Relaxed structures: YNi4Al

One point defect at a time was put into YNi4Al: Y vacancy; Al-on-Y antisite. The perfect cell has 36 atoms. Its lattice was held, and the atoms relaxed.

YNi4Al (Cmmm), relaxed in PBEsol:
{"group": "Cmmm", "cell": {"a": 4.939, "b": 8.348, "c": 3.967}, "sites": [["Al", "2c", 0, 0.5, 0.5], ["Ni", "4f", 0.25, 0.25, 0.5], ["Ni", "4i", 0, 0.3303, 0], ["Y", "2a", 0, 0, 0]]}

YNi4Al (Cmmm), relaxed in r2SCAN+rVV10:
{"group": "Cmmm", "cell": {"a": 4.955, "b": 8.358, "c": 3.968}, "sites": [["Al", "2c", 0, 0.5, 0.5], ["Ni", "4f", 0.25, 0.25, 0.5], ["Ni", "4i", 0, 0.3309, 0], ["Y", "2a", 0, 0, 0]]}

A neutral Y vacancy in YNi4Al (Cmmm), 36-atom cell, relaxed in r2SCAN:
{"group": "Cmmm", "cell": {"a": 8.38, "b": 14.924, "c": 7.956}, "sites": [["Al", "4l", 0, 0.5, 0.2378], ["Al", "8n", 0, 0.1628, 0.2454], ["Ni", "4g", 0.1967, 0.5, 0], ["Ni", "4h", 0.1649, 0.5, 0.5], ["Ni", "8m", 0.25, 0.25, 0.2467], ["Ni", "8p", 0.1699, 0.1599, 0], ["Ni", "8q", 0.1669, 0.1676, 0.5], ["Ni", "16r", 0.2445, 0.4157, 0.253], ["Y", "2d", 0, 0, 0.5], ["Y", "4i", 0, 0.3317, 0], ["Y", "4j", 0, 0.3337, 0.5]]}

A neutral Y vacancy in YNi4Al (Cmmm), 36-atom cell, relaxed in PBEsol:
{"group": "Cmmm", "cell": {"a": 8.348, "b": 14.816, "c": 7.934}, "sites": [["Al", "4l", 0, 0.5, 0.2368], ["Al", "8n", 0, 0.1622, 0.2444], ["Ni", "4g", 0.199, 0.5, 0], ["Ni", "4h", 0.165, 0.5, 0.5], ["Ni", "8m", 0.25, 0.25, 0.2473], ["Ni", "8p", 0.1723, 0.1609, 0], ["Ni", "8q", 0.1674, 0.1675, 0.5], ["Ni", "16r", 0.2444, 0.4157, 0.2533], ["Y", "2d", 0, 0, 0.5], ["Y", "4i", 0, 0.3318, 0], ["Y", "4j", 0, 0.3335, 0.5]]}

A neutral Y vacancy in YNi4Al (Cmmm), 36-atom cell, relaxed in r2SCAN+rVV10:
{"group": "Cmmm", "cell": {"a": 8.358, "b": 14.864, "c": 7.935}, "sites": [["Al", "4l", 0, 0.5, 0.2372], ["Al", "8n", 0, 0.1626, 0.2453], ["Ni", "4g", 0.1981, 0.5, 0], ["Ni", "4h", 0.1648, 0.5, 0.5], ["Ni", "8m", 0.25, 0.25, 0.2465], ["Ni", "8p", 0.1701, 0.1597, 0], ["Ni", "8q", 0.1672, 0.1677, 0.5], ["Ni", "16r", 0.2445, 0.4158, 0.2532], ["Y", "2d", 0, 0, 0.5], ["Y", "4i", 0, 0.3316, 0], ["Y", "4j", 0, 0.3337, 0.5]]}

A neutral Al-on-Y antisite in YNi4Al (Cmmm), 36-atom cell, relaxed in r2SCAN:
{"group": "Cmmm", "cell": {"a": 8.38, "b": 14.924, "c": 7.956}, "sites": [["Al", "2a", 0, 0, 0], ["Al", "4l", 0, 0.5, 0.2426], ["Al", "8n", 0, 0.1652, 0.2517], ["Ni", "4g", 0.1871, 0.5, 0], ["Ni", "4h", 0.166, 0.5, 0.5], ["Ni", "8m", 0.25, 0.25, 0.2409], ["Ni", "8p", 0.158, 0.151, 0], ["Ni", "8q", 0.1694, 0.1696, 0.5], ["Ni", "16r", 0.2483, 0.4171, 0.2535], ["Y", "2d", 0, 0, 0.5], ["Y", "4i", 0, 0.3297, 0], ["Y", "4j", 0, 0.3347, 0.5]]}

A neutral Al-on-Y antisite in YNi4Al (Cmmm), 36-atom cell, relaxed in PBEsol:
{"group": "Cmmm", "cell": {"a": 8.348, "b": 14.816, "c": 7.934}, "sites": [["Al", "2a", 0, 0, 0], ["Al", "4l", 0, 0.5, 0.2421], ["Al", "8n", 0, 0.1654, 0.2521], ["Ni", "4g", 0.1885, 0.5, 0], ["Ni", "4h", 0.1664, 0.5, 0.5], ["Ni", "8m", 0.25, 0.25, 0.2406], ["Ni", "8p", 0.1589, 0.1521, 0], ["Ni", "8q", 0.1706, 0.1699, 0.5], ["Ni", "16r", 0.2484, 0.417, 0.2537], ["Y", "2d", 0, 0, 0.5], ["Y", "4i", 0, 0.3301, 0], ["Y", "4j", 0, 0.3347, 0.5]]}

A neutral Al-on-Y antisite in YNi4Al (Cmmm), 36-atom cell, relaxed in r2SCAN+rVV10:
{"group": "Cmmm", "cell": {"a": 8.358, "b": 14.864, "c": 7.935}, "sites": [["Al", "2a", 0, 0, 0], ["Al", "4l", 0, 0.5, 0.2426], ["Al", "8n", 0, 0.1652, 0.2517], ["Ni", "4g", 0.1872, 0.5, 0], ["Ni", "4h", 0.1662, 0.5, 0.5], ["Ni", "8m", 0.25, 0.25, 0.2409], ["Ni", "8p", 0.1584, 0.1514, 0], ["Ni", "8q", 0.1698, 0.1696, 0.5], ["Ni", "16r", 0.2484, 0.4171, 0.2534], ["Y", "2d", 0, 0, 0.5], ["Y", "4i", 0, 0.3298, 0], ["Y", "4j", 0, 0.3347, 0.5]]}
